Relaxed structures from a DFT study of these cases:
- C on Si's site with added H near the interface of HfO2/SiO2 on Si0.75Ge0.25(001) strained to Si
- C on Si's site near the interface of HfO2/SiO2 on Si0.75Ge0.25(001) strained to Si

They can include metastable forms and reference structures, such as a clean host or a free molecule. Learned potentials proposed many of the starting structures, and made any amorphous part.

A periodic cell (Ge22H5Hf33O130Si100, charge +1), relaxed in HSE06:
290
Lattice="10.8885 0 0 0 10.8885 0 1.0626 -0.3853 38.1647" pbc="T T T"
O 2.844 2.76 0.131
Si 4.053 3.85 0.225
O 8.324 8.131 0.181
Si 9.488 9.263 0.198
Si 1.599 1.738 0.334
Si 2.026 7.063 0.268
Si 4.083 9.4 0.278
Si 7.213 6.976 0.401
Si 7.505 1.788 0.484
Si 9.14 3.553 0.493
Si 0.277 8.138 1.472
Si 8.525 0.044 1.632
Ge 2.831 0.05 1.551
Si 5.68 2.756 1.606
Si 3.075 5.505 1.627
Ge 5.593 8.178 1.625
Ge 8.306 5.378 1.732
Ge 0.064 2.742 1.77
Si 4.303 1.363 2.942
Si 9.862 6.766 2.912
Ge 1.566 4.205 2.986
Si 1.517 9.517 2.973
Ge 7.018 9.611 2.958
Si 6.921 4.069 3.124
Si 4.327 6.815 3.099
Si 9.764 1.282 3.179
Ge 8.485 8.176 4.267
Si 5.627 0.041 4.379
Ge 2.932 2.727 4.35
Si 8.346 2.702 4.428
Si 0.211 5.494 4.428
Si 2.898 8.189 4.37
Si 5.602 5.428 4.479
Si 0.256 10.837 4.474
Si 7.263 6.609 5.593
Si 1.577 1.374 5.802
Si 6.972 1.371 5.759
Si 4.242 4.085 5.802
Si 9.758 4.067 5.771
Si 1.555 6.85 5.754
Si 9.744 9.513 5.786
Si 4.229 9.596 5.751
H 6.571 7.723 6.499
Ge 8.347 0.005 7.134
Si 2.935 0.07 7.184
Si 0.209 2.721 7.168
Ge 5.604 2.71 7.155
Si 8.457 5.415 7.202
Ge 2.88 5.471 7.157
Ge 11.07 8.146 7.177
Si 5.434 8.403 7.39
Si 9.726 1.37 8.534
Si 4.274 1.385 8.605
Si 1.522 4.107 8.561
Ge 6.98 4.114 8.552
Si 4.26 6.778 8.597
Si 9.717 6.815 8.609
Ge 1.552 9.576 8.554
Si 7.013 9.61 8.639
Si 11.02 0.007 9.923
Si 2.93 2.807 9.915
Si 5.664 0.076 9.986
Ge 8.35 2.703 9.962
Si 5.632 5.467 9.969
Si 11.078 5.454 9.961
Ge 2.935 8.194 9.987
Si 8.344 8.184 9.962
Si 1.538 1.402 11.139
Si 9.69 4.12 11.297
Si 1.537 6.809 11.346
Si 6.971 6.837 11.308
Si 4.364 9.57 11.313
Si 6.992 1.371 11.434
Si 4.293 4.119 11.373
Si 9.68 9.551 11.365
Ge 2.941 0.116 12.52
Ge 11.042 2.66 12.555
Si 2.966 5.546 12.713
Ge 8.32 5.478 12.706
Si 11.075 8.186 12.694
Si 8.321 -0.02 12.812
Si 5.642 2.748 12.787
Ge 5.673 8.197 12.77
Ge 1.551 4.079 13.886
Si 1.629 9.599 13.88
Si 4.27 1.336 14.089
Si 9.752 1.32 14.075
Si 9.725 6.855 14.088
Si 6.967 4.115 14.177
Si 4.223 6.917 14.2
Ge 7.023 9.529 14.366
Si 2.622 2.509 15.24
Si 10.901 5.214 15.235
Si 0.529 0.177 15.305
Si 8.69 2.968 15.327
Si 3.242 8.775 15.356
Si 5.038 10.421 15.406
Si 5.825 5.765 15.467
Si 8.242 7.838 15.644
O 1.548 1.38 15.72
O 9.797 4.103 15.772
O 7.045 6.764 15.88
H 0.778 5.818 16.341
O 3.038 3.308 16.58
O 8.155 2.194 16.656
O 11.181 10.245 16.702
H 5.278 -0.038 16.811
O 2.46 8.654 16.816
O 5.106 5.41 16.877
O 8.893 8.074 17.127
Si 1.267 9.367 17.683
O 6.456 3.542 18.032
Si 2.572 3.384 18.13
Si 7.843 2.717 18.16
O 1.053 3.985 18.231
O 10.033 5.914 18.157
Si 5.303 4.645 18.283
Si 9.783 7.498 18.372
O 11.212 8.252 18.37
O 9.208 3.48 18.626
O 2.656 1.905 18.738
O 3.813 4.217 18.785
Si 10.487 4.492 18.812
O 1.958 10.271 18.825
O 7.444 1.502 19.116
O 5.942 5.562 19.449
Si 2.051 0.757 19.684
O 9.006 7.742 19.793
O 11.435 1.257 20.045
O 6.651 10.072 20.126
Si 7.516 0.543 20.406
O 10.699 4.722 20.379
O 9.111 0.256 20.591
O 2.917 0.576 21.023
Si 6.371 5.185 20.969
Si 10.372 1.024 21.213
O 7.809 4.526 21.242
Si 9.184 7.983 21.392
Hf 5.984 8.797 21.458
O 5.262 4.161 21.592
O 6.366 6.658 21.662
O 7.058 1.204 21.794
O 3.233 5.759 21.828
O 10.349 8.94 21.766
Hf 9.694 4.456 21.996
O 4.142 8.225 22.036
O 10.017 2.408 22.053
O 9.301 6.57 22.232
O 7.839 8.558 22.202
O 2.841 3.146 22.329
O 1.547 7.706 22.307
Si 3.872 4.369 22.354
O 11.023 0.273 22.492
Si 3.005 7.188 22.53
O 5.398 10.259 22.735
Hf 3.127 1.034 22.939
O 11.264 4.802 23.308
Hf 0.688 9.233 23.288
O 2.583 9.958 23.44
Hf 7.563 6.634 23.49
Hf 6.567 0.844 23.686
O 4.88 1.936 23.735
O 1.571 1.816 23.876
O 3.827 4.6 24.008
O 6.457 5.006 23.984
Hf 10.424 1.539 24.109
O 8.841 4.86 24.103
O 8.393 1.981 24.16
O 3.337 7.21 24.202
O 5.867 7.605 24.206
Hf 1.831 3.826 24.333
Hf 4.431 9.191 24.286
O 11.45 7.824 24.817
Hf 10.413 6.029 24.887
O 8.717 7.435 24.943
O 10.63 10.608 24.892
Hf 5.028 5.914 25.149
O 6.208 10.15 25.051
O 3.7 0.328 25.224
Hf 7.486 3.603 25.174
O 10.992 3.061 25.415
O 1.364 5.479 25.613
O 6.563 1.672 25.687
Hf 4.526 2.185 25.866
O 2.701 3.002 26.048
O 5.572 4.003 26.091
Hf 2.143 7.311 26.166
O 3.697 8.769 26.184
O 6.688 6.26 26.487
O 3.742 6.021 26.667
O 8.6 9.759 26.678
O 9.776 5.987 26.764
Hf 6.817 -0.255 26.911
Hf 8.29 7.573 26.941
Hf 10.518 10.421 26.944
O 1.447 0.766 27.017
O 1.269 9.113 27.029
O 7.974 3.744 27.07
Hf 3.009 10.465 27.067
O 9.92 1.449 27.199
Hf 0.926 2.704 27.313
O 4.68 0.891 27.506
O 6.499 8.811 27.718
Hf 6.5 4.909 28.054
O 1.926 6.889 28.224
O 9.965 7.922 28.179
O 7.251 1.128 28.34
O 10.376 3.902 28.361
Hf 8.862 2.487 28.534
O 2.232 3.773 28.477
O 4.897 3.668 28.627
Hf 3.366 5.459 28.645
O 8.015 6.161 28.705
Hf 9.947 5.848 28.899
O 5.205 6.386 29.003
O 2.761 9.703 29.028
O 10.612 10.317 29.026
Hf 0.822 8.5 29.129
Hf 5.585 1.87 29.354
O 0.913 1.856 29.521
Hf 5.764 8.321 29.545
O 7.286 3.451 29.567
O 5.392 10.466 29.801
O 3.724 1.493 30.061
O 11.053 6.927 30.272
O 9.254 1.855 30.427
Hf 2.35 2.956 30.356
O 2.885 5.094 30.533
O 7.374 8.203 30.533
Hf 10.884 0.472 30.736
Hf 3.599 10.35 30.674
O 9.534 4.627 30.92
O 0.901 9.345 31.039
O 4.408 8.466 31.054
O 5.852 2.473 31.404
Hf 7.921 3.221 31.55
O 1.941 0.831 31.764
O 1.062 3.672 31.822
Si 10.58 4.477 32.127
Si 7.71 8.398 32.096
O 3.509 3.375 32.218
O 7.072 4.904 32.248
Hf 11.155 7.847 32.285
O 9.877 0.08 32.435
O 2.394 7.199 32.416
O 9.167 7.839 32.365
O 7.459 9.941 32.48
Hf 2.512 5.173 32.603
Si 4.825 2.583 32.667
O 7.816 1.697 32.806
O 11.236 5.795 32.773
O 6.506 7.576 32.914
O 3.216 9.826 32.86
Si 8.41 0.233 33.079
Si 2.741 0.458 33.147
O 4.245 1.111 33.055
O 4.732 5.938 33.104
Hf 4.057 7.939 33.106
O 9.783 3.565 33.244
Si 6.379 5.928 33.246
O 5.425 3.295 34.01
O 11.197 8.687 34.093
O 1.922 0.766 34.469
O 2.433 5.182 34.573
O 8.268 0.043 34.706
O 7.189 5.831 34.664
Si 9.988 3.41 34.893
O 3.422 7.597 34.975
O 11.512 2.864 35.256
O 8.807 2.475 35.443
O 9.63 4.881 35.449
O 9.272 7.438 35.421
O 3.49 2.509 35.515
Si 5.112 2.766 35.528
Si 10.768 8.11 35.519
Si 1.957 1.934 35.593
Si 8.49 6.037 35.615
Si 2.449 6.434 35.583
Si 7.811 1.217 35.707
O 6.201 1.548 35.671
O 11.839 6.967 35.909
O 5.444 3.752 36.795
O 10.809 9.187 36.776
O 1.868 1.237 37.059
O 2.87 5.856 37.055
O 7.871 5.976 37.121
O 8.114 0.749 37.221
H 5.81 9.605 37.255
H 10.709 3.619 37.352
O 4.046 7.912 37.968

A periodic cell (Ge22H5Hf33O130Si100, charge +1), relaxed in HSE06:
290
Lattice="10.8885 0 0 0 10.8885 0 1.0626 -0.3853 38.1647" pbc="T T T"
O 2.838 2.754 0.128
Si 4.044 3.846 0.226
O 8.312 8.13 0.175
Si 9.476 9.262 0.201
Si 1.587 1.737 0.327
Si 1.994 7.047 0.278
Si 4.064 9.379 0.263
Si 7.195 6.982 0.397
Si 7.495 1.792 0.488
Si 9.126 3.558 0.491
Ge 2.817 0.036 1.524
Si 0.245 8.127 1.493
Si 8.514 0.045 1.632
Si 5.673 2.765 1.613
Si 3.066 5.499 1.627
Ge 5.582 8.185 1.628
Ge 8.278 5.377 1.727
Ge 0.051 2.741 1.762
Si 4.296 1.339 2.908
Si 9.788 6.781 2.933
Ge 1.547 4.206 2.975
Si 1.514 9.513 2.965
Ge 7.018 9.613 2.968
Si 6.903 4.083 3.14
Si 4.329 6.799 3.095
Si 9.756 1.284 3.178
Ge 2.907 2.684 4.298
Ge 8.4 8.152 4.337
Si 5.612 0.039 4.371
Si 8.336 2.707 4.424
Si 0.163 5.488 4.399
Si 2.923 8.201 4.353
Si 5.64 5.481 4.508
Si 0.251 10.83 4.464
Si 4.27 4.027 5.704
Si 1.497 6.893 5.688
Si 1.581 1.353 5.795
Si 6.968 1.369 5.755
Si 9.721 4.088 5.776
Si 7.047 6.822 5.822
Si 9.735 9.513 5.77
Si 4.28 9.555 5.766
Ge 2.631 5.223 6.904
Ge 8.364 0.013 7.128
Si 11.071 2.702 7.146
Si 5.716 8.252 7.144
Si 2.968 0.048 7.162
Ge 5.606 2.716 7.155
Si 8.413 5.472 7.171
Ge 11.057 8.152 7.184
H 3.76 6.051 7.81
Si 9.729 1.362 8.538
Ge 7.002 4.126 8.538
Ge 1.569 9.579 8.535
Si 4.292 1.365 8.592
Si 1.483 4.044 8.595
Si 9.717 6.798 8.605
Si 7.04 9.565 8.581
Si 4.534 7.027 8.753
Si 5.698 0.039 9.943
Si 11.043 0.006 9.919
Si 2.967 2.791 9.913
Ge 8.357 2.704 9.956
Si 5.703 5.46 10.018
Si 11.084 5.457 9.963
Ge 2.935 8.226 10.01
Si 8.377 8.193 9.955
Si 1.559 1.402 11.139
Si 9.701 4.116 11.299
Si 1.563 6.796 11.346
Si 7.032 6.85 11.338
Si 4.391 9.59 11.322
Si 7.004 1.349 11.411
Si 4.311 4.122 11.379
Si 9.707 9.55 11.365
Ge 2.968 0.131 12.531
Ge 11.057 2.658 12.551
Si 2.986 5.542 12.722
Ge 8.363 5.481 12.732
Si 11.103 8.183 12.691
Si 8.341 -0.022 12.806
Si 5.667 2.738 12.776
Ge 5.694 8.201 12.772
Ge 1.566 4.074 13.885
Si 1.657 9.598 13.875
Si 4.298 1.345 14.101
Si 9.771 1.318 14.073
Si 9.767 6.859 14.107
Si 6.989 4.108 14.173
Si 4.246 6.919 14.202
Ge 7.045 9.53 14.368
Si 2.64 2.509 15.243
Si 10.929 5.208 15.25
Si 0.55 0.172 15.299
Si 8.71 2.964 15.331
Si 3.264 8.777 15.36
Si 5.062 10.423 15.411
Si 5.847 5.76 15.464
Si 8.263 7.838 15.647
O 1.571 1.373 15.716
O 9.816 4.1 15.775
O 7.072 6.755 15.871
H 0.816 5.793 16.359
O 3.041 3.315 16.583
O 8.173 2.191 16.659
O 11.196 10.24 16.695
H 5.302 -0.038 16.817
O 2.477 8.655 16.817
O 5.123 5.411 16.874
O 8.903 8.078 17.133
Si 1.28 9.367 17.682
O 6.467 3.541 18.026
Si 2.581 3.387 18.134
Si 7.854 2.716 18.162
O 1.062 3.986 18.241
O 10.044 5.916 18.156
Si 5.316 4.645 18.281
Si 9.795 7.5 18.375
O 11.226 8.252 18.369
O 9.216 3.482 18.628
O 2.666 1.907 18.741
O 3.825 4.219 18.783
Si 10.495 4.495 18.818
O 1.968 10.274 18.822
O 7.451 1.503 19.118
O 5.954 5.559 19.447
Si 2.058 0.759 19.686
O 9.018 7.743 19.795
O 11.441 1.257 20.044
O 6.656 10.073 20.127
Si 7.521 0.543 20.408
O 10.702 4.729 20.384
O 9.116 0.257 20.591
O 2.922 0.577 21.025
Si 6.375 5.186 20.971
Si 10.378 1.025 21.214
O 7.812 4.526 21.246
Si 9.188 7.985 21.395
Hf 5.986 8.799 21.46
O 5.263 4.164 21.592
O 6.369 6.66 21.662
O 7.062 1.204 21.795
O 3.234 5.761 21.828
O 10.351 8.944 21.77
Hf 9.697 4.457 22
O 4.143 8.227 22.033
O 10.022 2.41 22.052
O 9.303 6.571 22.234
O 7.841 8.56 22.202
O 2.843 3.147 22.329
O 1.548 7.708 22.307
Si 3.873 4.371 22.355
O 11.029 0.276 22.493
Si 3.007 7.191 22.53
O 5.4 10.261 22.737
Hf 3.129 1.036 22.942
O 11.266 4.804 23.31
Hf 0.691 9.235 23.291
O 2.585 9.959 23.441
Hf 7.564 6.637 23.492
Hf 6.569 0.846 23.688
O 4.882 1.938 23.736
O 1.573 1.819 23.878
O 3.828 4.602 24.008
O 6.458 5.009 23.985
Hf 10.425 1.541 24.111
O 8.843 4.862 24.104
O 8.395 1.984 24.16
O 3.339 7.213 24.202
O 5.868 7.609 24.205
Hf 1.832 3.829 24.336
Hf 4.432 9.194 24.288
O 11.451 7.826 24.819
Hf 10.414 6.031 24.89
O 8.718 7.438 24.945
O 10.63 10.61 24.892
Hf 5.029 5.916 25.149
O 6.209 10.153 25.052
O 3.7 0.331 25.225
Hf 7.486 3.606 25.175
O 10.993 3.063 25.417
O 1.364 5.482 25.616
O 6.564 1.674 25.688
Hf 4.526 2.187 25.869
O 2.702 3.004 26.05
O 5.572 4.006 26.09
Hf 2.144 7.314 26.168
O 3.697 8.772 26.185
O 6.687 6.263 26.487
O 3.742 6.024 26.667
O 8.599 9.761 26.679
O 9.775 5.989 26.766
Hf 6.816 -0.253 26.914
Hf 8.289 7.575 26.943
Hf 10.517 10.423 26.945
O 1.446 0.769 27.017
O 1.269 9.115 27.031
O 7.973 3.747 27.071
Hf 3.008 10.467 27.069
O 9.918 1.451 27.2
Hf 0.924 2.706 27.315
O 4.68 0.893 27.507
O 6.497 8.813 27.721
Hf 6.498 4.912 28.055
O 1.927 6.892 28.225
O 9.963 7.924 28.181
O 7.249 1.13 28.341
O 10.374 3.905 28.362
Hf 8.86 2.49 28.536
O 2.229 3.775 28.478
O 4.895 3.67 28.625
Hf 3.365 5.46 28.647
O 8.013 6.164 28.706
Hf 9.945 5.849 28.901
O 5.204 6.388 29.005
O 2.759 9.706 29.03
O 10.61 10.319 29.026
Hf 0.82 8.502 29.131
Hf 5.583 1.872 29.355
O 0.909 1.858 29.521
Hf 5.759 8.324 29.548
O 7.283 3.453 29.567
O 5.39 10.469 29.803
O 3.721 1.496 30.06
O 11.051 6.929 30.273
O 9.252 1.858 30.428
Hf 2.346 2.958 30.357
O 2.882 5.096 30.533
O 7.37 8.207 30.534
Hf 10.88 0.474 30.737
Hf 3.597 10.353 30.676
O 9.53 4.631 30.919
O 0.895 9.347 31.04
O 4.404 8.47 31.058
O 5.847 2.476 31.404
Hf 7.917 3.224 31.551
O 1.937 0.833 31.761
O 1.056 3.674 31.822
Si 10.575 4.48 32.127
Si 7.704 8.4 32.098
O 3.503 3.377 32.218
O 7.064 4.907 32.244
Hf 11.15 7.85 32.288
O 9.872 0.083 32.436
O 2.388 7.202 32.419
O 9.162 7.839 32.365
O 7.454 9.943 32.483
Hf 2.507 5.175 32.604
Si 4.82 2.585 32.667
O 7.811 1.699 32.805
O 11.231 5.798 32.773
O 6.499 7.579 32.913
O 3.209 9.828 32.863
Si 8.405 0.235 33.081
Si 2.735 0.461 33.147
O 4.24 1.112 33.052
O 4.724 5.94 33.102
Hf 4.049 7.941 33.113
O 9.773 3.57 33.243
Si 6.371 5.93 33.243
O 5.418 3.297 34.01
O 11.188 8.693 34.094
O 1.912 0.772 34.465
O 2.427 5.18 34.573
O 8.262 0.048 34.708
O 7.181 5.832 34.66
Si 9.977 3.415 34.893
O 3.415 7.59 34.98
O 11.502 2.87 35.252
O 8.797 2.48 35.443
O 9.619 4.886 35.448
O 9.262 7.443 35.418
O 3.481 2.512 35.512
Si 5.104 2.768 35.528
Si 10.758 8.113 35.519
Si 1.947 1.94 35.59
Si 8.479 6.042 35.613
Si 2.437 6.429 35.586
Si 7.802 1.22 35.709
O 6.192 1.549 35.669
O 11.827 6.966 35.901
O 5.435 3.752 36.795
O 10.804 9.185 36.779
O 1.856 1.242 37.053
O 2.84 5.845 37.062
O 7.854 5.983 37.116
O 8.101 0.755 37.224
H 5.784 9.567 37.228
H 10.695 3.622 37.349
O 4.015 7.894 37.976

A periodic cell (Ge22H5Hf33O130Si100, net moment 1 μB), relaxed in HSE06:
290
Lattice="10.8885 0 0 0 10.8885 0 1.0626 -0.3853 38.1647" pbc="T T T"
O 2.845 2.755 0.105
Si 4.06 3.838 0.233
O 8.337 8.116 0.156
Si 9.498 9.252 0.209
Si 1.605 1.731 0.342
Si 2.049 7.062 0.278
Si 4.1 9.393 0.296
Si 7.222 6.97 0.411
Si 7.511 1.765 0.489
Si 9.141 3.537 0.497
Si 0.293 8.128 1.473
Ge 2.834 0.042 1.561
Si 8.53 0.028 1.646
Si 5.684 2.729 1.595
Si 3.09 5.498 1.639
Ge 5.606 8.17 1.643
Ge 8.315 5.367 1.733
Ge 0.072 2.737 1.777
Si 9.87 6.765 2.909
Si 4.305 1.359 2.951
Ge 1.573 4.202 2.995
Si 1.522 9.508 2.982
Ge 7.031 9.598 2.984
Si 6.919 4.045 3.106
Si 4.347 6.8 3.119
Si 9.772 1.273 3.186
Ge 8.496 8.152 4.275
Si 5.623 0.033 4.387
Ge 2.938 2.728 4.365
Si 8.351 2.699 4.425
Si 0.211 5.494 4.431
Si 2.914 8.19 4.376
Si 5.647 5.407 4.47
Si 0.263 10.833 4.484
Si 7.297 6.583 5.588
Si 1.577 1.375 5.816
Si 6.973 1.37 5.758
Si 4.257 4.1 5.799
Si 9.76 4.063 5.772
Si 1.56 6.851 5.755
Si 9.743 9.509 5.784
Si 4.22 9.607 5.767
H 6.421 7.569 6.509
Ge 8.343 -0.002 7.134
Si 2.938 0.069 7.183
Si 0.209 2.722 7.161
Ge 5.605 2.713 7.155
Si 8.472 5.407 7.183
Ge 2.894 5.485 7.162
Ge 11.069 8.146 7.179
Si 5.372 8.465 7.429
Si 9.716 1.376 8.527
Ge 6.98 4.132 8.542
Si 4.276 1.383 8.603
Si 1.522 4.115 8.552
Si 4.232 6.825 8.613
Si 9.709 6.81 8.603
Ge 1.552 9.579 8.556
Si 6.992 9.615 8.632
Si 11.009 0.013 9.914
Si 2.928 2.812 9.904
Si 5.615 5.486 9.949
Si 8.336 8.193 9.944
Si 5.67 0.079 9.986
Ge 8.335 2.709 9.954
Si 11.075 5.46 9.956
Ge 2.904 8.191 10.011
Si 1.531 1.409 11.128
Si 9.681 4.125 11.285
Si 6.962 6.847 11.291
Si 4.354 9.577 11.305
Si 6.976 1.387 11.437
Si 4.284 4.135 11.361
Si 1.506 6.819 11.365
Si 9.664 9.56 11.356
Ge 2.933 0.125 12.513
Ge 11.034 2.668 12.545
Ge 8.31 5.489 12.691
Si 2.952 5.554 12.709
Si 11.046 8.198 12.703
Si 8.311 -0.006 12.805
Si 5.63 2.769 12.785
Ge 5.664 8.205 12.76
Ge 1.54 4.085 13.884
Si 1.616 9.611 13.875
Si 4.26 1.349 14.08
Si 9.746 1.33 14.069
Si 9.702 6.863 14.091
Si 6.96 4.132 14.171
Si 4.214 6.924 14.193
Ge 7.014 9.539 14.357
Si 2.613 2.514 15.235
Si 10.887 5.222 15.227
Si 0.523 0.19 15.301
Si 8.682 2.982 15.317
Si 3.234 8.784 15.344
Si 5.027 10.431 15.394
Si 5.817 5.778 15.462
Si 8.223 7.848 15.643
O 1.541 1.39 15.738
O 9.787 4.112 15.785
O 7.021 6.785 15.909
H 0.762 5.826 16.338
O 3.038 3.311 16.581
O 8.144 2.21 16.653
O 11.173 10.258 16.706
H 5.261 -0.033 16.804
O 2.456 8.662 16.816
O 5.102 5.404 16.877
O 8.882 8.083 17.133
Si 1.261 9.374 17.673
Si 2.57 3.389 18.123
O 6.449 3.541 18.066
Si 7.842 2.721 18.156
O 1.05 3.988 18.236
O 10.027 5.923 18.169
Si 5.295 4.649 18.281
Si 9.778 7.509 18.365
O 11.207 8.263 18.373
O 9.205 3.484 18.636
O 2.655 1.913 18.745
O 3.807 4.222 18.792
Si 10.484 4.497 18.806
O 1.951 10.272 18.828
O 7.458 1.498 19.114
O 5.93 5.572 19.452
Si 2.047 0.76 19.677
O 9.006 7.75 19.797
O 11.432 1.262 20.048
O 6.653 10.075 20.13
Si 7.518 0.546 20.404
O 10.699 4.722 20.379
O 9.11 0.252 20.608
O 2.911 0.579 21.023
Si 6.367 5.187 20.965
Si 10.374 1.025 21.216
O 7.807 4.532 21.247
Si 9.184 7.985 21.392
Hf 5.986 8.795 21.453
O 5.262 4.163 21.595
O 6.363 6.658 21.666
O 7.053 1.21 21.792
O 3.233 5.761 21.83
O 10.344 8.942 21.782
Hf 9.695 4.458 21.989
O 4.144 8.227 22.043
O 10.018 2.408 22.059
O 9.303 6.57 22.235
O 7.836 8.556 22.205
O 2.839 3.148 22.331
O 1.547 7.709 22.31
Si 3.872 4.371 22.354
O 11.03 0.276 22.495
Si 3.006 7.19 22.532
O 5.402 10.256 22.734
Hf 3.125 1.035 22.932
O 11.264 4.801 23.309
Hf 0.69 9.236 23.293
O 2.586 9.959 23.443
Hf 7.563 6.631 23.489
Hf 6.568 0.845 23.681
O 4.879 1.933 23.733
O 1.574 1.817 23.879
O 3.827 4.601 24.008
O 6.457 5.004 23.985
Hf 10.426 1.54 24.111
O 8.841 4.861 24.107
O 8.395 1.979 24.162
O 3.337 7.21 24.204
O 5.868 7.603 24.211
Hf 1.832 3.827 24.334
Hf 4.434 9.191 24.286
O 11.452 7.825 24.82
Hf 10.414 6.03 24.887
O 8.717 7.435 24.944
O 10.632 10.608 24.894
O 6.213 10.149 25.049
O 3.705 0.324 25.228
Hf 7.487 3.603 25.174
Hf 5.03 5.912 25.15
O 10.995 3.059 25.418
O 1.365 5.48 25.613
O 6.563 1.671 25.685
Hf 4.527 2.181 25.866
O 2.704 3.001 26.049
O 5.574 4.001 26.091
Hf 2.147 7.31 26.168
O 3.7 8.767 26.185
O 6.691 6.258 26.488
O 3.743 6.019 26.667
O 8.603 9.758 26.68
O 9.779 5.989 26.764
Hf 6.819 -0.254 26.91
Hf 8.293 7.571 26.942
Hf 10.521 10.419 26.947
O 1.452 0.764 27.015
O 1.274 9.112 27.032
O 7.977 3.743 27.068
Hf 3.014 10.462 27.071
O 9.925 1.447 27.2
Hf 0.931 2.702 27.317
O 4.686 0.889 27.507
O 6.499 8.812 27.717
Hf 6.504 4.907 28.056
O 1.934 6.89 28.225
O 9.968 7.922 28.181
O 7.256 1.129 28.338
O 10.38 3.903 28.358
Hf 8.867 2.487 28.536
O 2.236 3.774 28.477
O 4.903 3.668 28.628
Hf 3.371 5.458 28.649
O 8.019 6.161 28.704
Hf 9.951 5.846 28.903
O 5.211 6.386 29.002
O 2.767 9.705 29.032
O 10.617 10.316 29.026
Hf 0.826 8.498 29.134
Hf 5.592 1.87 29.359
O 0.919 1.856 29.516
Hf 5.766 8.321 29.546
O 7.293 3.453 29.567
O 5.402 10.471 29.804
O 3.728 1.494 30.056
O 11.06 6.923 30.269
O 9.264 1.857 30.423
Hf 2.355 2.957 30.358
O 2.893 5.09 30.533
O 7.377 8.195 30.529
Hf 10.891 0.472 30.738
Hf 3.607 10.353 30.68
O 9.541 4.631 30.914
O 0.9 9.343 31.04
O 4.412 8.468 31.051
O 5.853 2.478 31.401
Hf 7.927 3.224 31.555
O 1.945 0.83 31.759
O 1.064 3.67 31.82
Si 10.584 4.476 32.127
Si 7.714 8.392 32.093
O 3.512 3.371 32.219
O 7.075 4.906 32.243
Hf 11.162 7.847 32.297
O 9.88 0.079 32.429
O 2.401 7.195 32.413
O 9.173 7.834 32.354
O 7.465 9.938 32.466
Hf 2.517 5.17 32.613
Si 4.83 2.58 32.67
O 7.817 1.69 32.788
O 11.242 5.794 32.772
O 6.511 7.575 32.912
O 3.214 9.823 32.854
O 4.25 1.101 33.034
Si 8.411 0.229 33.075
Si 2.743 0.455 33.147
O 4.737 5.937 33.101
Hf 4.06 7.936 33.114
O 9.779 3.565 33.237
Si 6.384 5.926 33.249
O 5.432 3.286 34.01
O 11.195 8.688 34.094
O 1.924 0.762 34.465
O 2.445 5.184 34.573
O 8.265 0.037 34.695
O 7.195 5.827 34.661
Si 9.991 3.405 34.894
O 3.423 7.595 34.969
O 11.518 2.86 35.237
O 8.807 2.465 35.422
O 9.63 4.877 35.441
O 9.275 7.433 35.407
O 3.494 2.502 35.494
Si 5.118 2.76 35.536
Si 10.768 8.11 35.527
Si 1.962 1.929 35.598
Si 8.493 6.035 35.624
Si 2.454 6.432 35.593
Si 7.817 1.206 35.711
O 6.207 1.539 35.665
O 11.839 6.959 35.89
O 5.449 3.747 36.792
O 10.818 9.181 36.777
O 1.873 1.232 37.055
O 2.878 5.859 37.057
O 7.872 5.976 37.121
O 8.139 0.73 37.21
H 10.702 3.579 37.343
H 5.828 9.606 37.275
O 4.077 7.9 37.955
